Relaxed crystal structures

Ag8ZnIn24P16Te16 (Cm), no spin, relaxed in r2SCAN+rVV10:
{"group": "Cm", "cell": {"a": 17.233, "b": 17.262, "c": 12.643, "beta": 90.15}, "sites": [["Zn", "2a", 0.1319, 0, 0.284], ["In", "2a", 0.0075, 0, 0.1198], ["Ag", "4b", 0.0107, 0.139, 1.0032], ["Ag", "4b", 0.2528, 0.1258, -0.004], ["Ag", "4b", 0.5023, 0.1238, 0.0028], ["Ag", "4b", 0.7512, 0.1253, -0.0032], ["In", "4b", 0.0008, 0.1219, 0.4935], ["In", "4b", 0.2496, 0.1227, 0.4998], ["In", "4b", 0.4997, 0.1246, 0.5001], ["In", "4b", 0.7499, 0.125, 0.502], ["P", "4b", 0.1241, 0.1243, 0.6102], ["P", "4b", 0.3749, 0.1245, 0.612], ["P", "4b", 0.6247, 0.1245, 0.6126], ["P", "4b", 0.8769, 0.1239, 0.6095], ["Te", "4b", 0.1367, 0.124, 0.1473], ["Te", "4b", 0.3764, 0.1241, 0.1358], ["Te", "4b", 0.6278, 0.125, 0.1362], ["Te", "4b", 0.8731, 0.1301, 0.1385], ["In", "2a", 0.3717, 0, 0.2767], ["In", "2a", 0.6218, 0, 0.2749], ["In", "2a", 0.8693, 0, 0.2798], ["In", "4b", 0.1247, 0.2519, 0.2786], ["In", "4b", 0.3725, 0.2462, 0.2794], ["In", "2a", 0.1247, 0, 0.7219], ["In", "2a", 0.3754, 0, 0.7248], ["In", "2a", 0.6247, 0, 0.7253], ["In", "2a", 0.8762, 0, 0.7224], ["In", "4b", 0.1252, 0.2493, 0.7211], ["In", "4b", 0.3748, 0.2509, 0.7204], ["P", "2a", 0.005, 0, 0.375], ["P", "2a", 0.2465, 0, 0.3855], ["P", "2a", 0.498, 0, 0.3873], ["P", "2a", 0.7458, 0, 0.3903], ["P", "4b", -0.0008, 0.2505, 0.3883], ["P", "4b", 0.249, 0.2497, 0.3923], ["Te", "2a", 0.001, 0, 0.8639], ["Te", "2a", 0.2496, 0, 0.8628], ["Te", "2a", 0.5003, 0, 0.8653], ["Te", "2a", 0.7515, 0, 0.8627], ["Te", "4b", 0.0003, 0.2544, 0.8603], ["Te", "4b", 0.2504, 0.2503, 0.8608]]}
